Relaxed surfaces of Ra4Bi2RhIrO10 (C2)

Miller indices refer to the conventional cell with roughly a = 10.8 Å, b = 5.9 Å, c = 19.9 Å, beta = 90.0°. A slab's termination, or an adsorbate's site, needn't be the most stable one. Unless it was free, the lattice is the bulk crystal's, which may come from another functional.

A (001) slab (4 Bi, 2 Ir, 20 O, 8 Ra and 2 Rh atoms), relaxed in r2SCAN with the first 18 atoms held:
36
Lattice="5.8944 0 0 2.9472 5.3306 0 0 0 34.4871" pbc="T T F"
O 5.922 1.842 12.892
Ra 2.938 2.096 12.885
O 4.141 4.783 12.889
O 7.47 4.942 12.89
Ir 5.875 0.292 14.278
Ra 5.891 3.852 14.911
O 1.655 1.039 15.308
O 2.884 3.887 15.477
O 4.681 1.407 15.653
Bi 2.942 1.928 16.653
Ra 0.014 0.002 17.834
O 3.018 0.002 17.834
Bi 5.889 3.406 19.014
O 7.629 3.928 20.014
O 5.831 1.448 20.19
O 4.602 4.296 20.359
Ra 2.944 1.483 20.756
Ir 2.928 5.043 21.389
O 5.991 5.134 8.217
Ra 2.948 5.254 8.268
Bi 2.948 1.748 9.025
O 4.62 1.393 10.182
O 2.892 3.887 10.319
O 1.506 1.168 10.365
Ra 5.889 3.807 10.853
Rh 5.868 0.286 11.508
O 4.506 0.375 22.766
O 1.185 0.545 22.795
Ra 5.876 3.247 22.774
O 2.977 3.503 22.783
Rh 2.899 5.009 24.178
Ra 2.893 1.442 24.749
O 4.553 4.277 25.237
O 5.688 1.51 25.291
O 7.436 3.875 25.324
Bi 5.846 3.223 26.435

A (001) slab (8 Bi, 4 Ir, 40 O, 16 Ra and 4 Rh atoms), relaxed in r2SCAN:
72
Lattice="5.8944 0 0 0 10.6611 0 0 0 35.667" pbc="T T F"
Ra 5.864 10.495 8.142
O 3.197 10.567 8.146
Bi 2.945 8.622 9.06
Bi 5.885 3.439 9.217
O 5.857 1.487 10.1
O 4.686 9.091 10.167
O 1.561 9.546 10.335
O 1.518 3.946 10.477
O 4.479 4.12 10.533
O 2.828 6.747 10.451
Ra 2.937 1.463 10.78
Ra 5.893 6.744 10.933
Ir 5.867 10.34 11.442
Ir 2.919 5.031 11.586
O 4.525 0.4 12.829
O 1.193 0.553 12.811
Ra 2.949 8.55 12.819
O 0.023 8.842 12.81
O 4.181 5.86 12.944
Ra 5.891 3.243 12.972
O 2.991 3.485 12.993
O 1.605 5.729 12.987
Rh 5.882 10.39 14.221
Rh 2.971 5.047 14.363
Ra 2.943 1.458 14.88
Ra 0.021 6.835 14.93
O 1.609 9.533 15.263
O 5.851 1.455 15.401
O 4.646 4.354 15.416
O 2.914 6.793 15.549
O 4.648 9.283 15.558
O 1.763 3.955 15.739
Bi 2.956 8.759 16.604
Bi 0.026 3.387 16.694
O 3.032 0.14 17.661
Ra 0.038 10.65 17.763
Ra 2.985 5.342 17.904
O 0.085 5.191 18.006
Bi 2.973 1.944 18.973
Bi 0.008 7.232 19.063
O 4.71 1.375 19.928
O 1.701 6.708 20.109
O 5.862 9.198 20.118
O 1.699 0.976 20.251
O 2.904 3.876 20.266
O 4.556 6.459 20.404
Ra 2.968 9.157 20.737
Ra 5.89 3.873 20.787
Rh 0.024 0.284 21.304
Rh 2.935 5.602 21.446
O 0.044 1.846 22.674
Ra 2.944 2.088 22.695
O 1.234 10.131 22.723
O 4.552 10.263 22.68
O 1.578 4.931 22.838
Ra 0.002 7.441 22.848
O 4.14 4.777 22.856
O 2.97 7.15 22.857
Ir 5.866 0.299 24.081
Ir 2.92 5.652 24.225
Ra 2.946 9.248 24.734
Ra 5.884 3.868 24.887
O 1.532 1.21 25.134
O 4.465 1.384 25.19
O 5.776 9.244 25.216
O 4.508 6.446 25.332
O 1.739 6.901 25.5
O 2.91 3.844 25.567
Bi 2.938 1.892 26.45
Bi 5.892 7.37 26.607
O 0.25 5.425 27.521
Ra 2.916 5.497 27.525

A (100) slab (8 Bi, 4 Ir, 40 O, 16 Ra and 4 Rh atoms), relaxed in r2SCAN:
72
Lattice="5.8944 0 0 0 19.747 0 0 0 25.4395" pbc="T T F"
Bi 2.966 1.386 7.967
Bi 2.96 8.48 7.977
O 0.051 4.962 8.448
Ra 2.973 4.932 8.452
O 5.805 12.302 8.645
Ra 2.965 12.813 8.639
O 5.843 17.354 8.645
Ra 2.965 16.836 8.662
O 4.465 2.33 8.986
O 1.626 2.435 9.126
O 4.442 7.598 9.1
O 2.951 10.151 9.129
O 1.585 7.521 9.189
O 2.958 19.504 9.185
O 1.242 14.821 9.611
O 4.53 14.83 9.72
Ra 0.029 19.633 9.735
Ra 0.018 10.021 9.755
Rh 0.031 3.549 9.859
Ir 0.021 6.341 9.892
Ir 5.885 13.437 10.337
Rh 0.007 16.229 10.334
O 4.589 4.934 10.626
O 1.317 4.941 10.672
O 1.654 12.355 11.069
O 1.678 17.299 11.092
O 4.649 17.676 11.345
O 4.618 12.04 11.357
O 5.875 2.194 11.623
O 5.869 7.682 11.634
Ra 2.979 2.895 11.693
Ra 2.975 6.989 11.699
Bi 2.938 11.007 11.995
O 0.044 14.82 11.973
Bi 2.955 18.617 12.017
Ra 2.955 14.811 12.105
Ra 0.008 4.935 13.335
Bi 0.008 1.129 13.423
Bi 5.885 8.738 13.444
O 2.991 4.925 13.467
Ra 0.028 12.757 13.74
Ra 0.032 16.85 13.746
O 2.922 12.063 13.806
O 2.928 17.552 13.816
O 1.702 2.07 14.094
O 1.671 7.706 14.082
O 4.625 2.447 14.348
O 4.602 7.391 14.37
O 1.641 14.812 14.814
O 4.265 14.804 14.768
Rh 2.954 3.517 15.105
Ir 2.938 6.309 15.102
Ir 2.968 13.405 15.548
Rh 2.978 16.197 15.58
Ra 2.976 0.113 15.704
O 1.583 4.915 15.72
Ra 2.965 9.725 15.685
O 4.189 4.925 15.828
O 0.011 0.242 16.255
O 0.004 9.595 16.31
O 1.494 12.147 16.339
O 4.533 12.225 16.251
O 4.573 17.311 16.314
O 1.518 17.416 16.454
O 2.895 2.392 16.794
Ra 0.018 2.91 16.777
Ra 0.017 6.933 16.8
O 2.857 7.443 16.794
Ra 0.026 14.814 16.987
O 2.998 14.784 16.992
Bi 0.013 11.266 17.463
Bi 0.019 18.36 17.472

A (110) slab (12 Bi, 6 Ir, 60 O, 24 Ra and 6 Rh atoms), relaxed in r2SCAN with the first 45 atoms held:
108
Lattice="6.091 0 0 0.0038 19.747 0 0 0 30.7501" pbc="T T F"
O 4.63 0 12.473
O 4.633 9.874 12.472
Ra 5.965 12.797 13.123
Ra 5.966 16.827 13.118
O 2.599 12.055 13.247
O 2.62 17.568 13.234
Bi 0.265 1.18 13.338
Bi 0.264 8.693 13.337
Ra 0.412 4.925 13.415
O 3.563 4.931 13.6
O 4.246 14.817 13.977
O 1.618 14.816 14.122
O 1.999 2.359 14.225
O 2.006 7.518 14.233
O 5.056 2.18 14.582
O 5.057 7.693 14.607
Ir 2.997 13.43 14.831
Rh 2.999 16.21 14.836
Ra 3.232 0.001 15.001
Ra 3.234 9.874 15.001
Rh 3.498 3.538 15.113
Ir 3.504 6.319 15.112
O 4.537 12.23 15.632
O 4.549 17.389 15.633
O 2.182 4.93 15.768
O 4.837 4.933 15.903
O 1.533 12.4 15.935
O 1.525 17.248 15.914
O 3.145 14.819 16.299
Ra 6.078 14.823 16.547
Bi 0.132 11.055 16.631
Bi 0.131 18.568 16.63
Ra 0.523 2.921 16.846
Ra 0.52 6.951 16.849
O 3.369 2.501 16.935
O 3.347 7.349 16.939
O 1.778 0.001 17.632
O 1.78 9.874 17.63
Ra 3.113 12.797 18.281
Ra 3.114 16.828 18.277
O 5.838 12.055 18.406
O 5.859 17.568 18.392
Bi 3.504 1.181 18.496
Bi 3.503 8.694 18.495
Ra 3.651 4.925 18.574
Bi 3.135 1.503 7.979
Bi 3.143 8.353 7.992
Ra 2.909 12.744 8.217
Ra 2.956 16.893 8.21
O 5.796 17.447 8.241
O 5.793 12.183 8.274
Ra 3.423 4.912 8.424
O 0.27 4.953 8.467
O 1.159 14.808 8.882
O 4.481 14.798 8.938
O 4.672 2.307 9.266
O 4.683 7.563 9.308
O 1.691 2.096 9.411
O 1.676 7.775 9.424
Ra 6.037 9.905 9.7
Ir 5.92 13.519 9.677
Rh 5.933 16.136 9.679
Ra 6.04 19.701 9.683
Rh 0.249 3.542 9.906
Ir 0.246 6.323 9.917
O 1.322 12.342 10.489
O 1.344 17.3 10.482
O 1.596 4.943 10.642
O 5.014 4.935 10.631
O 4.35 12.425 10.669
O 4.352 17.234 10.67
O 6.028 14.792 11.3
Bi 3.003 11.037 11.485
Ra 2.842 14.84 11.508
Bi 2.999 18.598 11.48
Ra 3.357 2.864 11.719
Ra 3.345 6.984 11.727
O 0.157 2.524 11.799
O 0.145 7.334 11.794
O 0.605 4.973 18.694
O 1.432 14.817 19.23
O 5.201 2.502 19.412
O 5.219 7.369 19.422
O 4.889 14.793 19.364
O 2.148 2.447 19.484
O 2.155 7.407 19.495
Ir 0.161 13.415 20.082
Rh 0.145 16.203 20.099
Ra 0.418 0.118 20.305
Rh 0.558 3.647 20.325
Ir 0.572 6.207 20.332
Ra 0.428 9.801 20.301
O 1.851 12.259 20.775
O 1.818 17.364 20.823
O 4.831 12.17 20.981
O 4.713 17.301 21.008
O 3.365 0.236 21.09
O 5.293 4.946 21.067
O 1.967 4.954 21.148
O 3.329 9.639 21.128
O 0.283 14.8 21.501
Ra 3.158 14.836 21.463
O 0.507 2.375 21.774
Ra 3.574 2.816 21.808
Ra 3.587 7.061 21.817
O 0.534 7.49 21.753
Bi 3.286 11.414 22.082
Bi 3.258 18.234 22.084

A (11-2) slab (12 Bi, 6 Ir, 60 O, 24 Ra and 6 Rh atoms), relaxed in r2SCAN with the first 40 atoms held:
108
Lattice="6.091 0 0 0.3908 22.2806 0 0 0 29.5318" pbc="T T F"
O 5.245 11.091 12.282
O 3.369 5.506 12.428
O 2.205 11.42 12.532
Ra 3.651 8.414 12.757
Bi 3.371 15.336 12.769
O 0.711 8.505 12.918
O 4.633 19.831 13.247
Ra 6.352 17.645 13.425
O 2.005 19.897 13.376
Rh 3.386 21.463 13.363
O 4.545 0.597 13.523
Ir 0.652 10.435 13.616
O 1.521 0.602 13.838
Bi 0.127 2.103 13.861
O 2.986 17.045 13.879
O 1.778 3.613 14.203
O 5.02 14.753 14.201
Bi 3.504 5.059 14.423
Ir 3.384 18.997 14.646
O 5.238 6.515 14.663
O 5.421 9.508 14.84
O 0.495 12.194 14.759
Rh 0.646 7.971 14.904
Ra 3.759 11.8 14.863
O 1.985 9.573 14.959
O 2.204 6.522 15.063
O 3.532 20.908 15.304
Bi 0.651 14.107 15.515
Ra 0.374 21.027 15.522
O 5.856 2.033 15.887
O 4.924 18.305 15.912
Ra 3.11 1.324 16.127
O 1.92 18.596 16.102
Ra 0.38 4.784 16.444
Ra 3.621 15.924 16.443
Ra 3.762 8.227 16.726
O 2.393 13.48 16.854
O 0.517 7.895 17
O 5.444 13.809 17.104
Ra 0.799 10.803 17.329
O 5.299 8.684 8.096
Bi 0.561 13.069 8.14
Ra 0.76 6.435 8.204
O 3.727 6.181 8.385
Ra 3.331 15.583 8.833
O 1.504 17.447 8.861
O 5.003 17.552 8.942
Rh 6.361 19.053 8.977
Ir 3.84 8.051 9.095
Bi 3.333 21.759 9.149
O 5.988 14.699 9.314
O 1.799 20.425 9.289
O 4.961 20.529 9.295
Bi 0.192 3.011 9.416
O 1.544 12.118 9.778
O 1.685 4.365 10.011
Ir 6.33 16.565 10.124
O 3.547 9.747 10.246
Rh 3.446 5.572 10.291
O 2.208 7.212 10.254
Ra 0.594 9.606 10.335
O 4.831 4.034 10.464
O 4.797 7.027 10.497
O 0.351 18.456 10.834
Bi 3.523 11.717 10.876
Ra 3.316 18.708 10.946
O 0.483 1.742 10.953
O 3.376 21.939 11.227
O 1.803 15.81 11.26
O 4.784 16.137 11.497
Ra 6.424 21.382 11.573
Ra 3.096 2.324 11.822
Ra 0.37 13.523 11.874
Ra 0.515 5.784 12.196
Bi 0.469 17.79 17.333
O 4.03 10.907 17.492
O 1.387 0.095 17.808
O 4.814 0.097 17.905
Rh 0.08 1.666 17.934
Ra 3.503 19.959 18.069
O 1.57 3.143 18.221
Ir 3.855 12.823 18.218
O 6.356 19.562 18.33
O 4.644 3.026 18.42
Bi 3.305 4.578 18.629
Bi 0.746 7.407 19
O 3.473 14.718 19.036
O 5.132 5.928 19.107
O 2.616 17.495 19.07
Ir 0.493 21.503 19.178
O 2.482 8.845 19.298
Ra 0.733 14.167 19.283
O 2.535 11.856 19.406
Rh 3.913 10.353 19.547
O 5.222 11.981 19.573
O 5.576 8.943 19.661
O 0.197 1.113 19.895
O 5.615 16.686 19.85
Ra 3.196 0.778 20.056
O 2.043 20.864 20.249
Bi 3.673 16.282 20.355
O 5.164 20.862 20.402
Ra 0.228 3.662 20.47
O 2.977 4.348 20.634
Ra 0.64 18.909 20.979
Ra 3.835 7.517 21.139
Ra 1.021 10.623 21.147
O 3.642 9.978 21.558

A (001) slab (4 Bi, 2 Ir, 20 O, 8 Ra and 2 Rh atoms), relaxed in r2SCAN with the first 18 atoms held:
36
Lattice="5.8944 0 0 2.9472 5.3306 0 0 0 34.4864" pbc="T T F"
O 4.523 0.388 12.903
O 1.194 0.548 12.905
Ra 5.886 3.235 12.909
O 2.974 3.489 12.902
Rh 2.931 5.043 14.296
Ra 2.94 1.478 14.913
O 4.588 4.275 15.334
O 5.826 1.455 15.475
O 7.607 3.937 15.654
Bi 5.889 3.402 16.654
Ra 0.015 0 17.834
O 3.02 0 17.834
Bi 2.942 1.929 19.013
O 4.66 1.394 20.013
O 2.879 3.876 20.192
O 1.641 1.055 20.333
Ra 5.887 3.853 20.754
Rh 5.878 0.287 21.371
O 3.057 0.199 8.228
Ra 5.904 0.079 8.268
Bi 5.902 3.586 9.031
O 7.608 3.91 10.171
O 5.857 1.442 10.319
O 4.489 4.168 10.414
Ra 2.951 1.516 10.861
Ir 2.923 5.038 11.523
O 7.456 4.958 22.75
O 5.918 1.839 22.777
Ra 2.923 2.091 22.751
O 4.134 4.793 22.779
Ir 5.841 0.323 24.157
Ra 5.836 3.89 24.744
O 1.59 1.065 25.234
O 4.49 1.448 25.324
O 2.759 3.824 25.269
Bi 2.896 2.113 26.435

A (001) slab (8 Bi, 4 Ir, 40 O, 16 Ra and 4 Rh atoms), relaxed in r2SCAN with the first 39 atoms held:
72
Lattice="5.8944 0 0 2.9472 5.3306 0 0 0 54.2341" pbc="T T F"
Bi 2.942 1.928 16.653
Ra 0.014 0.002 17.834
O 3.018 0.002 17.834
Bi 5.889 3.406 19.014
O 7.629 3.928 20.014
O 5.831 1.448 20.19
O 4.602 4.296 20.359
Ra 2.944 1.483 20.756
Ir 2.928 5.043 21.389
O 4.523 0.393 22.777
O 1.194 0.552 22.778
Ra 5.886 3.239 22.782
O 2.974 3.493 22.775
Rh 2.931 5.047 24.17
Ra 2.94 1.482 24.787
O 4.588 4.279 25.207
O 5.826 1.459 25.349
O 7.607 3.941 25.527
Bi 5.889 3.406 26.527
Ra 0.015 0.004 27.707
O 3.02 0.004 27.707
Bi 2.942 1.933 28.887
O 4.66 1.398 29.887
O 2.879 3.88 30.065
O 1.641 1.06 30.207
Ra 5.887 3.857 30.627
Rh 5.878 0.292 31.244
O 5.922 1.846 32.639
Ra 2.938 2.1 32.632
O 4.141 4.787 32.636
O 7.47 4.946 32.637
Ir 5.875 0.296 34.025
Ra 5.891 3.856 34.658
O 1.655 1.043 35.055
O 2.884 3.891 35.224
O 4.681 1.411 35.4
Bi 2.942 1.933 36.4
Ra 0.014 0.006 37.581
O 3.018 0.006 37.581
O 5.875 5.166 8.237
Ra 8.768 5.306 8.281
Bi 2.878 1.789 9.023
O 1.338 1.3 10.294
O 4.472 1.388 10.266
O 2.837 3.927 10.316
Ra 5.833 3.833 10.856
Rh 5.813 0.317 11.519
Ra 2.902 2.123 12.84
O 5.872 1.86 12.919
O 4.136 4.829 12.865
O 7.465 4.931 12.92
Ir 5.878 0.299 14.29
Ra 5.882 3.858 14.914
O 1.669 1.063 15.279
O 2.918 3.884 15.472
O 4.698 1.4 15.685
Bi 5.884 3.413 38.761
O 7.623 3.933 39.763
O 5.817 1.451 39.939
O 4.595 4.327 40.087
Ra 2.935 1.485 40.499
Ir 2.92 5.048 41.141
O 4.498 0.376 42.516
O 1.177 0.551 42.546
Ra 5.867 3.251 42.521
O 2.972 3.507 42.533
Rh 2.891 5.013 43.929
Ra 2.885 1.446 44.497
O 5.678 1.514 45.041
O 4.546 4.281 44.986
O 7.428 3.876 45.07
Bi 5.838 3.227 46.183

A (001) slab (8 Bi, 4 Ir, 40 O, 16 Ra and 4 Rh atoms), relaxed in r2SCAN with the first 39 atoms held:
72
Lattice="5.8944 0 0 2.9472 5.3306 0 0 0 54.2334" pbc="T T F"
Bi 5.889 3.402 16.654
Ra 0.015 0 17.834
O 3.02 0 17.834
Bi 2.942 1.929 19.013
O 4.66 1.394 20.013
O 2.879 3.876 20.192
O 1.641 1.055 20.333
Ra 5.887 3.853 20.754
Rh 5.878 0.287 21.371
O 5.922 1.842 22.765
Ra 2.938 2.096 22.758
O 4.141 4.783 22.762
O 7.47 4.942 22.764
Ir 5.875 0.292 24.151
Ra 5.891 3.852 24.784
O 1.655 1.039 25.181
O 2.884 3.887 25.351
O 4.681 1.407 25.526
Bi 2.942 1.928 26.526
Ra 0.014 0.002 27.707
O 3.018 0.002 27.707
Bi 5.889 3.406 28.888
O 7.629 3.928 29.888
O 5.831 1.448 30.063
O 4.602 4.296 30.233
Ra 2.944 1.483 30.63
Ir 2.928 5.043 31.263
O 2.974 3.493 32.649
O 4.523 0.393 32.65
O 1.194 0.552 32.652
Ra 5.886 3.239 32.656
Rh 2.931 5.047 34.043
Ra 2.94 1.482 34.66
O 4.588 4.279 35.081
O 5.826 1.459 35.222
O 7.607 3.941 35.401
Bi 5.889 3.406 36.401
Ra 0.015 0.004 37.581
O 3.02 0.004 37.581
Ra 5.817 0.011 8.287
O 2.92 0.159 8.257
Bi 5.823 3.532 9.035
O 5.789 1.397 10.312
O 7.42 3.913 10.295
O 4.265 3.986 10.314
Ra 2.885 1.483 10.863
Ir 2.864 5.005 11.534
O 4.522 0.408 12.932
O 1.191 0.497 12.879
Ra 5.845 3.204 12.868
O 2.919 3.47 12.928
Rh 2.933 5.036 14.306
Ra 2.929 1.472 14.915
O 4.6 4.257 15.311
O 5.862 1.457 15.468
O 7.622 3.947 15.685
Bi 2.939 1.933 38.759
O 4.655 1.396 39.762
O 2.872 3.881 39.94
O 1.63 1.048 40.062
Ra 5.879 3.86 40.495
Rh 5.872 0.291 41.121
O 5.916 1.844 42.524
Ra 2.92 2.093 42.496
O 4.13 4.799 42.528
O 7.451 4.962 42.501
Ir 5.839 0.328 43.906
Ra 5.836 3.895 44.493
O 1.588 1.068 44.982
O 2.755 3.83 45.019
O 4.486 1.453 45.071
Bi 2.893 2.118 46.183
